Relaxed structures from a DFT study of the fcc Ir(111) / 2 atomic planes of bcc W(110) / fcc Ir(111) junction

They can include metastable forms and reference structures, such as a clean host or a free molecule. Learned potentials proposed many of the starting structures, and made any amorphous part.

The stack (Ir150W28), relaxed in r2SCAN under constraints:
178
Lattice="8.1821 0 0 1.4145 11.8735 0 0 0 38" pbc="T T F"
Ir 2.726 1.594 6.5
Ir 5.453 1.594 6.5
Ir 8.181 1.594 6.5
Ir 1.372 3.968 6.5
Ir 4.1 3.968 6.5
Ir 6.827 3.968 6.5
Ir 2.746 6.343 6.5
Ir 5.473 6.343 6.5
Ir 8.201 6.343 6.5
Ir 1.393 8.718 6.5
Ir 4.12 8.718 6.5
Ir 6.847 8.718 6.5
Ir 2.766 11.092 6.5
Ir 5.494 11.092 6.5
Ir 8.221 11.092 6.5
Ir 1.36 0.8 8.713
Ir 4.088 0.8 8.713
Ir 6.815 0.8 8.713
Ir 2.734 3.175 8.713
Ir 5.462 3.175 8.713
Ir 8.189 3.175 8.713
Ir 1.381 5.549 8.713
Ir 4.108 5.549 8.713
Ir 6.835 5.549 8.713
Ir 2.755 7.924 8.713
Ir 5.482 7.924 8.713
Ir 8.209 7.924 8.713
Ir 1.401 10.299 8.713
Ir 4.128 10.299 8.713
Ir 6.856 10.299 8.713
Ir 2.728 0.006 10.903
Ir 5.456 0.005 10.921
Ir 8.172 0.005 10.913
Ir 1.347 2.37 10.895
Ir 4.092 2.377 10.893
Ir 6.815 2.377 10.91
Ir 2.724 4.754 10.89
Ir 5.464 4.759 10.889
Ir 8.188 4.755 10.899
Ir 1.399 7.141 10.899
Ir 4.12 7.132 10.896
Ir 6.853 7.138 10.896
Ir 2.784 9.514 10.905
Ir 5.508 9.505 10.914
Ir 8.232 9.51 10.912
Ir 2.707 1.593 13.092
Ir 5.437 1.605 13.137
Ir 8.168 1.574 13.148
Ir 1.347 3.923 13.096
Ir 4.075 3.953 13.069
Ir 6.815 3.974 13.122
Ir 2.751 6.313 13.107
Ir 5.495 6.333 13.078
Ir 8.24 6.36 13.102
Ir 1.443 8.741 13.126
Ir 4.147 8.705 13.119
Ir 6.896 8.708 13.129
Ir 2.773 11.107 13.122
Ir 5.497 11.09 13.127
Ir 8.237 11.081 13.158
Ir 4.072 0.814 15.331
Ir 5.391 3.251 15.333
Ir 1.351 5.459 15.294
Ir 4.111 5.561 15.293
Ir 6.867 5.626 15.285
Ir 4.199 10.254 15.343
Ir 1.382 0.804 15.429
Ir 8.038 3.116 15.415
Ir 2.689 3.183 15.383
Ir 2.856 7.845 15.363
Ir 5.545 7.914 15.409
Ir 8.347 7.921 15.38
Ir 1.516 10.281 15.445
Ir 6.715 0.755 15.452
Ir 6.857 10.271 15.454
W 8.042 0.935 17.645
W 2.878 1.707 17.61
W 0.893 3.524 17.645
W 3.794 4.256 17.584
W 4.445 6.87 17.591
W 7.344 7.603 17.647
W 5.353 9.414 17.635
W 3.258 11.099 17.634
W 4.947 0.03 17.662
W 5.906 2.503 17.711
W 6.637 5.033 17.701
W 1.555 6.09 17.718
W 2.283 8.618 17.73
W 8.37 10.212 17.658
W 8.208 5.507 19.814
W 6.467 0.444 19.929
W 1.392 1.391 19.912
W 7.465 2.963 19.883
W 2.387 3.97 19.934
W 8.866 8.09 19.934
W 3.822 9.045 19.886
W 6.841 9.798 19.938
W 1.728 10.706 19.935
W 4.773 11.49 19.931
W 4.355 2.08 19.966
W 5.257 4.603 20.017
W 3.052 6.54 19.951
W 5.913 7.227 19.98
Ir 8.176 1.003 22.079
Ir 1.291 3.371 22.132
Ir 8.304 10.525 22.109
Ir 2.815 1.076 22.156
Ir 5.497 1.062 22.243
Ir 4.118 3.467 22.207
Ir 4.283 8.107 22.225
Ir 1.608 8.153 22.237
Ir 6.973 8.193 22.181
Ir 2.962 10.529 22.17
Ir 5.627 10.512 22.232
Ir 6.809 3.491 22.262
Ir 2.75 5.714 22.291
Ir 5.568 5.841 22.288
Ir 8.276 5.871 22.308
Ir 1.422 1.838 24.438
Ir 6.875 1.849 24.433
Ir 1.493 11.344 24.424
Ir 6.936 11.342 24.447
Ir 4.139 1.856 24.489
Ir 2.783 4.184 24.495
Ir 5.507 4.217 24.516
Ir 8.243 4.22 24.455
Ir 1.477 6.606 24.487
Ir 4.182 6.565 24.483
Ir 6.929 6.599 24.514
Ir 2.877 8.995 24.47
Ir 5.586 8.961 24.469
Ir 8.333 8.973 24.451
Ir 4.208 11.368 24.467
Ir 1.425 0.266 26.669
Ir 4.166 0.266 26.678
Ir 6.889 0.261 26.662
Ir 2.781 2.627 26.691
Ir 5.529 2.635 26.686
Ir 8.246 2.634 26.671
Ir 1.436 5.012 26.686
Ir 4.156 5.011 26.697
Ir 6.898 5.016 26.693
Ir 2.83 7.397 26.685
Ir 5.552 7.39 26.688
Ir 8.286 7.399 26.691
Ir 1.485 9.771 26.671
Ir 4.218 9.771 26.68
Ir 6.94 9.763 26.673
Ir 2.794 1.057 28.87
Ir 5.521 1.057 28.87
Ir 8.248 1.057 28.87
Ir 1.44 3.432 28.87
Ir 4.168 3.432 28.87
Ir 6.895 3.432 28.87
Ir 2.814 5.807 28.87
Ir 5.541 5.807 28.87
Ir 8.269 5.807 28.87
Ir 1.461 8.182 28.87
Ir 4.188 8.182 28.87
Ir 6.915 8.182 28.87
Ir 2.834 10.556 28.87
Ir 5.562 10.556 28.87
Ir 8.289 10.556 28.87
Ir 1.432 1.851 31.083
Ir 4.159 1.851 31.083
Ir 6.886 1.851 31.083
Ir 2.806 4.226 31.083
Ir 5.533 4.226 31.083
Ir 8.26 4.226 31.083
Ir 1.452 6.601 31.083
Ir 4.179 6.601 31.083
Ir 6.907 6.601 31.083
Ir 2.826 8.975 31.083
Ir 5.553 8.975 31.083
Ir 8.281 8.975 31.083
Ir 1.472 11.35 31.083
Ir 4.2 11.35 31.083
Ir 6.927 11.35 31.083

The stack (Ir150W28), relaxed in r2SCAN under constraints:
178
Lattice="8.1821 0 0 1.4145 11.8735 0 0 0 38" pbc="T T F"
Ir 2.726 1.594 6.5
Ir 5.453 1.594 6.5
Ir 8.181 1.594 6.5
Ir 1.372 3.968 6.5
Ir 4.1 3.968 6.5
Ir 6.827 3.968 6.5
Ir 2.746 6.343 6.5
Ir 5.473 6.343 6.5
Ir 8.201 6.343 6.5
Ir 1.393 8.718 6.5
Ir 4.12 8.718 6.5
Ir 6.847 8.718 6.5
Ir 2.766 11.092 6.5
Ir 5.494 11.092 6.5
Ir 8.221 11.092 6.5
Ir 1.36 0.8 8.713
Ir 4.088 0.8 8.713
Ir 6.815 0.8 8.713
Ir 2.734 3.175 8.713
Ir 5.462 3.175 8.713
Ir 8.189 3.175 8.713
Ir 1.381 5.549 8.713
Ir 4.108 5.549 8.713
Ir 6.835 5.549 8.713
Ir 2.755 7.924 8.713
Ir 5.482 7.924 8.713
Ir 8.209 7.924 8.713
Ir 1.401 10.299 8.713
Ir 4.128 10.299 8.713
Ir 6.856 10.299 8.713
Ir 2.711 0.007 10.892
Ir 5.448 0.01 10.894
Ir 8.173 0.012 10.899
Ir 1.389 2.393 10.903
Ir 4.112 2.382 10.904
Ir 6.842 2.388 10.904
Ir 2.756 4.759 10.904
Ir 5.485 4.755 10.917
Ir 8.204 4.758 10.914
Ir 1.373 7.123 10.904
Ir 4.114 7.127 10.896
Ir 6.842 7.128 10.916
Ir 2.739 9.498 10.891
Ir 5.481 9.505 10.889
Ir 8.204 9.502 10.902
Ir 2.757 1.572 13.114
Ir 5.504 1.588 13.1
Ir 8.243 1.614 13.12
Ir 1.401 3.987 13.127
Ir 4.118 3.963 13.12
Ir 6.862 3.956 13.145
Ir 2.737 6.349 13.108
Ir 5.463 6.35 13.129
Ir 1.372 8.684 13.115
Ir 4.093 8.708 13.077
Ir 6.831 8.728 13.131
Ir 2.742 11.052 13.103
Ir 5.474 11.073 13.076
Ir 8.222 11.101 13.109
Ir 8.2 6.329 13.161
Ir 1.423 0.721 15.326
Ir 4.155 0.817 15.345
Ir 6.914 0.841 15.316
Ir 2.84 3.108 15.342
Ir 4.142 5.531 15.338
Ir 5.425 7.974 15.327
Ir 1.288 10.212 15.339
Ir 4.062 10.287 15.336
Ir 6.815 10.382 15.307
Ir 5.507 3.151 15.439
Ir 8.339 3.158 15.445
Ir 1.453 5.543 15.437
Ir 6.789 5.51 15.446
Ir 2.736 7.923 15.414
Ir 8.057 7.877 15.447
W 4.161 2.201 17.616
W 5.147 4.701 17.649
W 8.203 5.547 17.646
W 3.073 6.375 17.624
W 1.097 8.13 17.635
W 4.066 8.878 17.602
W 4.809 11.48 17.57
W 6.215 0.369 17.655
W 7.126 2.939 17.659
W 2.042 3.898 17.659
W 6.147 7.179 17.676
W 7.009 9.664 17.721
W 1.969 10.707 17.684
W 1.143 1.401 17.76
W 8.558 10.132 19.809
W 7.724 0.843 19.895
W 2.672 1.828 19.886
W 5.649 2.57 19.947
W 0.502 3.46 19.942
W 3.577 4.286 19.916
W 6.666 5.097 19.922
W 1.584 6.024 19.913
W 7.696 7.603 19.914
W 2.627 8.596 19.919
W 4.577 6.745 19.952
W 5.531 9.239 19.989
W 3.408 11.157 19.95
W 6.225 11.855 19.994
Ir 7.017 3.362 22.124
Ir 8.319 5.699 22.087
Ir 2.96 5.764 22.15
Ir 1.401 8.073 22.086
Ir 5.69 1.035 22.214
Ir 1.681 3.344 22.179
Ir 4.345 3.324 22.227
Ir 5.637 5.743 22.233
Ir 4.244 8.162 22.182
Ir 2.963 0.938 22.255
Ir 0.28 1.001 22.258
Ir 6.926 8.178 22.259
Ir 2.819 10.407 22.258
Ir 5.631 10.528 22.264
Ir 8.349 10.577 22.282
Ir 5.643 4.164 24.449
Ir 8.387 4.167 24.428
Ir 1.541 6.54 24.422
Ir 6.991 6.547 24.434
Ir 8.359 8.92 24.438
Ir 1.584 1.814 24.469
Ir 4.291 1.781 24.472
Ir 7.038 1.8 24.465
Ir 2.921 4.195 24.462
Ir 4.258 6.558 24.477
Ir 2.901 8.888 24.483
Ir 5.619 8.919 24.507
Ir 1.568 11.297 24.472
Ir 4.277 11.257 24.482
Ir 7.016 11.288 24.509
Ir 1.52 0.215 26.682
Ir 4.242 0.212 26.687
Ir 6.979 0.218 26.685
Ir 2.918 2.595 26.677
Ir 5.64 2.586 26.674
Ir 8.37 2.595 26.673
Ir 1.546 4.966 26.664
Ir 4.285 4.965 26.674
Ir 7.008 4.958 26.66
Ir 2.897 7.326 26.68
Ir 5.645 7.332 26.68
Ir 8.364 7.332 26.662
Ir 1.547 9.707 26.678
Ir 4.267 9.705 26.694
Ir 7.011 9.711 26.688
Ir 0.159 1.005 28.866
Ir 2.887 1.005 28.866
Ir 5.614 1.005 28.866
Ir 1.533 3.379 28.866
Ir 4.26 3.379 28.866
Ir 6.988 3.379 28.866
Ir 2.907 5.754 28.866
Ir 5.634 5.754 28.866
Ir 8.362 5.754 28.866
Ir 1.553 8.129 28.866
Ir 4.281 8.129 28.866
Ir 7.008 8.129 28.866
Ir 2.927 10.503 28.866
Ir 5.655 10.503 28.866
Ir 8.382 10.503 28.866
Ir 1.525 1.798 31.079
Ir 4.252 1.798 31.079
Ir 6.979 1.798 31.079
Ir 2.898 4.173 31.079
Ir 5.626 4.173 31.079
Ir 8.353 4.173 31.079
Ir 1.545 6.548 31.079
Ir 4.272 6.548 31.079
Ir 7 6.548 31.079
Ir 2.919 8.922 31.079
Ir 5.646 8.922 31.079
Ir 8.374 8.922 31.079
Ir 1.565 11.297 31.079
Ir 4.293 11.297 31.079
Ir 7.02 11.297 31.079

The stack (Ir150W28), relaxed in r2SCAN under constraints:
178
Lattice="8.1821 0 0 1.4145 11.8735 0 0 0 38" pbc="T T F"
Ir 2.726 1.594 6.5
Ir 5.453 1.594 6.5
Ir 8.181 1.594 6.5
Ir 1.372 3.968 6.5
Ir 4.1 3.968 6.5
Ir 6.827 3.968 6.5
Ir 2.746 6.343 6.5
Ir 5.473 6.343 6.5
Ir 8.201 6.343 6.5
Ir 1.393 8.718 6.5
Ir 4.12 8.718 6.5
Ir 6.847 8.718 6.5
Ir 2.766 11.092 6.5
Ir 5.494 11.092 6.5
Ir 8.221 11.092 6.5
Ir 1.36 0.8 8.713
Ir 4.088 0.8 8.713
Ir 6.815 0.8 8.713
Ir 2.734 3.175 8.713
Ir 5.462 3.175 8.713
Ir 8.189 3.175 8.713
Ir 1.381 5.549 8.713
Ir 4.108 5.549 8.713
Ir 6.835 5.549 8.713
Ir 2.755 7.924 8.713
Ir 5.482 7.924 8.713
Ir 8.209 7.924 8.713
Ir 1.401 10.299 8.713
Ir 4.128 10.299 8.713
Ir 6.856 10.299 8.713
Ir 2.729 0.006 10.919
Ir 5.444 0.003 10.912
Ir 8.18 0.005 10.902
Ir 1.361 2.376 10.889
Ir 4.088 2.376 10.907
Ir 6.801 2.37 10.895
Ir 2.735 4.758 10.887
Ir 5.461 4.756 10.897
Ir 8.179 4.754 10.889
Ir 1.395 7.133 10.897
Ir 4.127 7.137 10.898
Ir 6.855 7.143 10.899
Ir 2.783 9.505 10.914
Ir 5.504 9.51 10.913
Ir 8.237 9.513 10.908
Ir 2.706 1.608 13.126
Ir 5.438 1.57 13.146
Ir 8.161 1.587 13.092
Ir 1.345 3.949 13.068
Ir 6.799 3.921 13.097
Ir 4.085 3.979 13.108
Ir 2.771 6.331 13.081
Ir 8.211 6.317 13.107
Ir 5.519 6.363 13.104
Ir 1.422 8.711 13.118
Ir 4.168 8.706 13.131
Ir 6.895 8.739 13.135
Ir 2.768 11.095 13.124
Ir 8.226 11.103 13.128
Ir 5.506 11.078 13.158
Ir 1.347 0.82 15.333
Ir 2.672 3.257 15.329
Ir 6.833 5.464 15.286
Ir 1.381 5.553 15.296
Ir 4.155 5.625 15.287
Ir 8.322 7.848 15.348
Ir 1.477 10.257 15.344
Ir 3.983 0.768 15.428
Ir 6.829 0.792 15.44
Ir 5.318 3.128 15.374
Ir 8.136 3.163 15.381
Ir 2.824 7.903 15.413
Ir 5.622 7.925 15.415
Ir 4.133 10.267 15.455
Ir 6.955 10.287 15.47
W 5.251 0.814 17.641
W 8.283 1.642 17.612
W 6.286 3.418 17.643
W 1.014 4.208 17.579
W 1.683 6.825 17.587
W 2.589 9.359 17.641
W 8.662 11.017 17.637
W 3.127 2.422 17.697
W 3.863 4.948 17.676
W 6.929 5.995 17.749
W 4.563 7.514 17.658
W 7.68 8.521 17.721
W 5.583 10.106 17.674
W 3.591 11.833 17.662
W 5.418 5.39 19.835
W 3.689 0.369 19.944
W 6.767 1.278 19.908
W 1.581 2.029 19.94
W 4.67 2.864 19.858
W 7.787 3.871 19.923
W 8.488 6.437 19.901
W 6.064 7.966 19.939
W 9.223 8.964 19.882
W 7.098 10.569 19.939
W 1.992 11.428 19.919
W 2.486 4.565 19.993
W 3.155 7.182 20.001
W 4.068 9.746 19.969
Ir 5.398 1.109 22.113
Ir 8.222 1.129 22.126
Ir 5.526 10.603 22.142
Ir 2.696 1.139 22.237
Ir 1.349 3.492 22.168
Ir 4.034 3.548 22.231
Ir 6.733 3.472 22.17
Ir 4.218 8.231 22.201
Ir 7.038 8.27 22.205
Ir 2.826 10.577 22.249
Ir 8.372 10.629 22.151
Ir 2.791 5.842 22.285
Ir 8.202 5.771 22.294
Ir 5.524 5.933 22.295
Ir 1.502 8.14 22.252
Ir 6.848 0.318 24.423
Ir 5.46 2.657 24.447
Ir 6.917 9.826 24.436
Ir 1.405 0.302 24.456
Ir 4.128 0.293 24.454
Ir 2.751 2.686 24.462
Ir 8.186 2.69 24.45
Ir 6.837 5.033 24.478
Ir 1.402 5.064 24.5
Ir 4.144 5.08 24.474
Ir 2.828 7.446 24.513
Ir 8.27 7.417 24.472
Ir 5.556 7.475 24.484
Ir 1.467 9.789 24.455
Ir 4.194 9.808 24.49
Ir 1.39 1.891 26.667
Ir 4.118 1.883 26.673
Ir 6.851 1.886 26.668
Ir 2.778 4.263 26.684
Ir 5.5 4.254 26.682
Ir 8.228 4.258 26.683
Ir 1.438 6.638 26.694
Ir 4.176 6.642 26.692
Ir 6.894 6.64 26.684
Ir 2.812 9.02 26.691
Ir 5.554 9.026 26.687
Ir 8.267 9.02 26.674
Ir 1.444 11.391 26.662
Ir 4.175 11.391 26.679
Ir 6.911 11.393 26.669
Ir 2.772 1.097 28.868
Ir 5.499 1.097 28.868
Ir 8.227 1.097 28.868
Ir 1.418 3.472 28.868
Ir 4.146 3.472 28.868
Ir 6.873 3.472 28.868
Ir 2.792 5.847 28.868
Ir 5.52 5.847 28.868
Ir 8.247 5.847 28.868
Ir 1.439 8.221 28.868
Ir 4.166 8.221 28.868
Ir 6.893 8.221 28.868
Ir 2.813 10.596 28.868
Ir 5.54 10.596 28.868
Ir 8.267 10.596 28.868
Ir 1.407 0.304 31.081
Ir 4.134 0.304 31.081
Ir 6.861 0.304 31.081
Ir 2.78 2.678 31.081
Ir 5.508 2.678 31.081
Ir 8.235 2.678 31.081
Ir 1.427 5.053 31.081
Ir 4.154 5.053 31.081
Ir 6.882 5.053 31.081
Ir 2.801 7.428 31.081
Ir 5.528 7.428 31.081
Ir 8.255 7.428 31.081
Ir 1.447 9.802 31.081
Ir 4.175 9.802 31.081
Ir 6.902 9.802 31.081

The stack (Ir149W28), relaxed in r2SCAN under constraints:
177
Lattice="8.1821 0 0 1.4145 11.8735 0 0 0 38" pbc="T T F"
Ir 2.726 1.594 6.5
Ir 5.453 1.594 6.5
Ir 8.181 1.594 6.5
Ir 1.372 3.968 6.5
Ir 4.1 3.968 6.5
Ir 6.827 3.968 6.5
Ir 2.746 6.343 6.5
Ir 5.473 6.343 6.5
Ir 8.201 6.343 6.5
Ir 1.393 8.718 6.5
Ir 4.12 8.718 6.5
Ir 6.847 8.718 6.5
Ir 2.766 11.092 6.5
Ir 5.494 11.092 6.5
Ir 8.221 11.092 6.5
Ir 1.36 0.8 8.713
Ir 4.088 0.8 8.713
Ir 6.815 0.8 8.713
Ir 2.734 3.175 8.713
Ir 5.462 3.175 8.713
Ir 8.189 3.175 8.713
Ir 1.381 5.549 8.713
Ir 4.108 5.549 8.713
Ir 6.835 5.549 8.713
Ir 2.755 7.924 8.713
Ir 5.482 7.924 8.713
Ir 8.209 7.924 8.713
Ir 1.401 10.299 8.713
Ir 4.128 10.299 8.713
Ir 6.856 10.299 8.713
Ir 0.009 0.011 10.884
Ir 2.731 0 10.885
Ir 5.441 0.004 10.89
Ir 1.393 2.397 10.917
Ir 4.102 2.376 10.904
Ir 6.833 2.374 10.906
Ir 5.459 4.747 10.905
Ir 2.744 4.769 10.936
Ir 8.201 4.756 10.926
Ir 1.385 7.126 10.921
Ir 4.111 7.125 10.907
Ir 6.837 7.152 10.902
Ir 2.759 9.487 10.894
Ir 5.474 9.493 10.893
Ir 8.21 9.518 10.881
Ir 2.787 11.092 13.041
Ir 8.251 11.162 13.045
Ir 2.742 1.564 13.087
Ir 8.232 1.619 13.096
Ir 4.131 3.933 13.117
Ir 6.818 3.924 13.122
Ir 5.506 6.322 13.063
Ir 8.159 6.354 13.105
Ir 1.349 8.746 13.082
Ir 4.106 8.697 13.125
Ir 6.863 8.786 13.104
Ir 5.474 11.066 13.094
Ir 5.443 1.554 13.155
Ir 1.415 3.998 13.195
Ir 2.756 6.352 13.223
Ir 7.137 0.729 15.342
Ir 8.215 3.183 15.338
Ir 4.462 0.287 15.448
Ir 5.463 2.91 15.446
Ir 6.674 5.301 15.412
Ir 4.609 7.001 15.404
Ir 2.483 8.523 15.448
Ir 8.522 10.012 15.356
Ir 3.305 4.723 15.489
Ir 1.059 6.035 15.452
Ir 4.946 9.633 15.492
Ir 2.409 2.105 15.591
Ir 7.128 7.856 15.581
Ir 2.807 11.355 15.595
W 1.639 4.322 17.491
W 4.846 5.333 17.531
W 2.663 6.901 17.512
W 6.499 10.427 17.498
W 2.911 0.279 17.602
W 5.896 1.115 17.603
W 0.691 1.808 17.556
W 3.855 2.841 17.576
W 6.881 3.62 17.612
W 8.668 8.634 17.606
W 9.377 11.206 17.621
W 7.783 6.141 17.658
W 5.619 7.924 17.652
W 3.425 9.6 17.654
W 4.359 0.69 19.808
W 2.247 2.321 19.824
W 8.406 3.972 19.85
W 3.311 4.894 19.798
W 1.219 6.469 19.794
W 1.966 9.007 19.828
W 5.023 10.068 19.827
W 7.395 1.468 19.877
W 5.301 3.153 19.878
W 6.278 5.627 19.917
W 4.263 7.481 19.862
W 7.204 8.172 19.944
W 7.896 10.763 19.904
W 2.657 11.608 19.885
Ir 0.685 2.224 22.043
Ir 1.955 4.579 21.999
Ir 3.514 2.231 22.076
Ir 4.774 4.654 22.077
Ir 3.261 6.941 22.113
Ir 6.088 7.042 22.136
Ir 8.949 11.759 22.112
Ir 6.188 2.208 22.169
Ir 7.471 4.639 22.177
Ir 8.786 7.069 22.183
Ir 4.729 9.289 22.2
Ir 7.537 9.414 22.226
Ir 3.578 11.732 22.191
Ir 6.252 11.677 22.159
Ir 2.073 9.452 22.271
Ir 0.707 0.671 24.386
Ir 3.437 0.697 24.4
Ir 6.142 0.662 24.4
Ir 2.049 3.043 24.351
Ir 7.491 3.045 24.377
Ir 4.762 3.066 24.393
Ir 0.661 5.425 24.363
Ir 3.391 5.405 24.37
Ir 6.109 5.425 24.415
Ir 2.029 7.794 24.396
Ir 4.75 7.755 24.417
Ir 7.476 7.788 24.446
Ir 6.154 10.14 24.412
Ir 3.457 10.182 24.427
Ir 8.897 10.17 24.453
Ir 2.041 1.47 26.603
Ir 4.775 1.471 26.612
Ir 7.496 1.462 26.605
Ir 0.678 3.835 26.592
Ir 3.395 3.837 26.6
Ir 6.135 3.838 26.609
Ir 2.034 6.205 26.605
Ir 4.75 6.2 26.62
Ir 7.496 6.206 26.619
Ir 3.406 8.583 26.619
Ir 6.126 8.582 26.627
Ir 8.867 8.586 26.628
Ir 2.076 10.971 26.624
Ir 4.803 10.971 26.62
Ir 7.521 10.962 26.623
Ir 0.663 2.255 28.802
Ir 3.39 2.255 28.802
Ir 6.117 2.255 28.802
Ir 2.037 4.63 28.802
Ir 4.764 4.63 28.802
Ir 7.491 4.63 28.802
Ir 3.41 7.005 28.802
Ir 6.138 7.005 28.802
Ir 8.865 7.005 28.802
Ir 2.057 9.379 28.802
Ir 4.784 9.379 28.802
Ir 7.512 9.379 28.802
Ir 3.431 11.754 28.802
Ir 6.158 11.754 28.802
Ir 8.885 11.754 28.802
Ir 0.654 0.674 31.016
Ir 3.382 0.674 31.016
Ir 6.109 0.674 31.016
Ir 2.028 3.049 31.016
Ir 4.755 3.049 31.016
Ir 7.483 3.049 31.016
Ir 0.675 5.424 31.016
Ir 3.402 5.424 31.016
Ir 6.129 5.424 31.016
Ir 2.048 7.798 31.016
Ir 4.776 7.798 31.016
Ir 7.503 7.798 31.016
Ir 3.422 10.173 31.016
Ir 6.15 10.173 31.016
Ir 8.877 10.173 31.016

The stack (Ir148W28), relaxed in r2SCAN under constraints:
176
Lattice="8.1821 0 0 1.4145 11.8735 0 0 0 38" pbc="T T F"
Ir 2.726 1.594 6.5
Ir 5.453 1.594 6.5
Ir 8.181 1.594 6.5
Ir 1.372 3.968 6.5
Ir 4.1 3.968 6.5
Ir 6.827 3.968 6.5
Ir 2.746 6.343 6.5
Ir 5.473 6.343 6.5
Ir 8.201 6.343 6.5
Ir 1.393 8.718 6.5
Ir 4.12 8.718 6.5
Ir 6.847 8.718 6.5
Ir 2.766 11.092 6.5
Ir 5.494 11.092 6.5
Ir 8.221 11.092 6.5
Ir 1.36 0.8 8.713
Ir 4.088 0.8 8.713
Ir 6.815 0.8 8.713
Ir 2.734 3.175 8.713
Ir 5.462 3.175 8.713
Ir 8.189 3.175 8.713
Ir 1.381 5.549 8.713
Ir 4.108 5.549 8.713
Ir 6.835 5.549 8.713
Ir 2.755 7.924 8.713
Ir 5.482 7.924 8.713
Ir 8.209 7.924 8.713
Ir 1.401 10.299 8.713
Ir 4.128 10.299 8.713
Ir 6.856 10.299 8.713
Ir 0.017 0.014 10.905
Ir 2.74 0.009 10.915
Ir 5.464 0.014 10.913
Ir 1.374 2.383 10.905
Ir 4.099 2.38 10.923
Ir 6.817 2.377 10.909
Ir 5.458 4.749 10.908
Ir 8.175 4.744 10.892
Ir 2.736 4.752 10.896
Ir 1.372 7.129 10.889
Ir 4.11 7.134 10.89
Ir 6.836 7.13 10.896
Ir 2.771 9.507 10.897
Ir 5.501 9.516 10.897
Ir 8.233 9.516 10.896
Ir 2.727 1.593 13.141
Ir 8.181 1.608 13.12
Ir 6.816 3.942 13.135
Ir 1.348 3.966 13.101
Ir 4.083 3.975 13.142
Ir 2.72 6.331 13.073
Ir 5.457 6.344 13.108
Ir 8.176 6.29 13.093
Ir 1.413 8.689 13.109
Ir 4.148 8.714 13.085
Ir 6.893 8.736 13.087
Ir 2.797 11.081 13.122
Ir 5.541 11.09 13.137
Ir 8.268 11.118 13.12
Ir 5.466 1.587 13.162
Ir 1.409 0.768 15.346
Ir 2.702 3.206 15.338
Ir 4.045 5.631 15.307
Ir 8.196 7.838 15.266
Ir 2.78 7.94 15.343
Ir 5.536 7.984 15.264
Ir 7.003 10.281 15.344
Ir 6.927 0.781 15.443
Ir 6.708 5.483 15.355
Ir 1.338 5.58 15.4
Ir 1.499 10.225 15.357
Ir 4.186 10.302 15.42
Ir 4.076 0.781 15.484
Ir 5.351 3.135 15.469
Ir 8.197 3.183 15.456
W 2.578 0.038 17.632
W 1.427 4.152 17.622
W 7.584 6.009 17.642
W 3.06 9.335 17.606
W 6.01 10.134 17.638
W 5.614 0.855 17.665
W 0.453 1.653 17.678
W 3.57 2.531 17.696
W 6.639 3.419 17.666
W 4.492 5.009 17.7
W 2.294 6.734 17.683
W 5.191 7.565 17.674
W 8.257 8.573 17.657
W 9.091 11.068 17.711
W 4.124 0.461 19.886
W 8.123 3.767 19.906
W 2.883 4.707 19.881
W 5.965 5.498 19.888
W 6.76 8.056 19.872
W 1.63 8.887 19.853
W 4.582 9.797 19.884
W 2.497 11.451 19.899
W 7.096 1.229 19.98
W 2.039 2.111 20.019
W 5.1 2.986 19.994
W 8.878 6.377 20.006
W 3.825 7.216 20.029
W 7.602 10.553 19.974
Ir 0.275 1.857 22.041
Ir 4.387 4.835 21.958
Ir 2.252 6.633 21.997
Ir 8.357 8.597 21.962
Ir 9.266 11.182 21.981
Ir 4.116 11.662 22.039
Ir 5.4 0.063 22.126
Ir 3.825 2.198 22.071
Ir 1.678 4.044 22.094
Ir 6.924 4.107 22.126
Ir 6.34 6.762 22.113
Ir 2.977 9.215 22.076
Ir 5.763 9.356 22.109
Ir 6.915 0.743 24.219
Ir 5.488 3.111 24.242
Ir 1.411 0.732 24.308
Ir 4.102 0.732 24.318
Ir 8.254 3.153 24.317
Ir 1.476 5.498 24.345
Ir 2.834 7.848 24.342
Ir 1.476 10.152 24.339
Ir 4.198 10.209 24.312
Ir 6.947 10.262 24.318
Ir 2.796 3.123 24.366
Ir 4.18 5.533 24.408
Ir 6.911 5.499 24.375
Ir 8.28 7.812 24.394
Ir 5.547 7.868 24.355
Ir 2.772 1.51 26.536
Ir 5.517 1.508 26.5
Ir 8.232 1.511 26.529
Ir 4.168 3.889 26.535
Ir 6.877 3.867 26.543
Ir 6.913 8.634 26.54
Ir 2.825 11.003 26.532
Ir 5.568 11.006 26.534
Ir 8.301 11.015 26.529
Ir 1.423 3.877 26.559
Ir 8.271 6.242 26.559
Ir 2.803 6.257 26.571
Ir 5.545 6.258 26.564
Ir 1.454 8.618 26.561
Ir 4.181 8.639 26.557
Ir 1.426 2.303 28.733
Ir 4.153 2.303 28.733
Ir 6.88 2.303 28.733
Ir 2.799 4.678 28.733
Ir 5.527 4.678 28.733
Ir 8.254 4.678 28.733
Ir 1.446 7.052 28.733
Ir 4.173 7.052 28.733
Ir 6.901 7.052 28.733
Ir 2.82 9.427 28.733
Ir 5.547 9.427 28.733
Ir 8.274 9.427 28.733
Ir 1.466 11.802 28.733
Ir 4.194 11.802 28.733
Ir 6.921 11.802 28.733
Ir 1.417 0.722 30.946
Ir 4.144 0.722 30.946
Ir 6.872 0.722 30.946
Ir 2.791 3.097 30.946
Ir 5.518 3.097 30.946
Ir 8.246 3.097 30.946
Ir 1.437 5.471 30.946
Ir 4.165 5.471 30.946
Ir 6.892 5.471 30.946
Ir 2.811 7.846 30.946
Ir 5.539 7.846 30.946
Ir 8.266 7.846 30.946
Ir 1.458 10.221 30.946
Ir 4.185 10.221 30.946
Ir 6.912 10.221 30.946
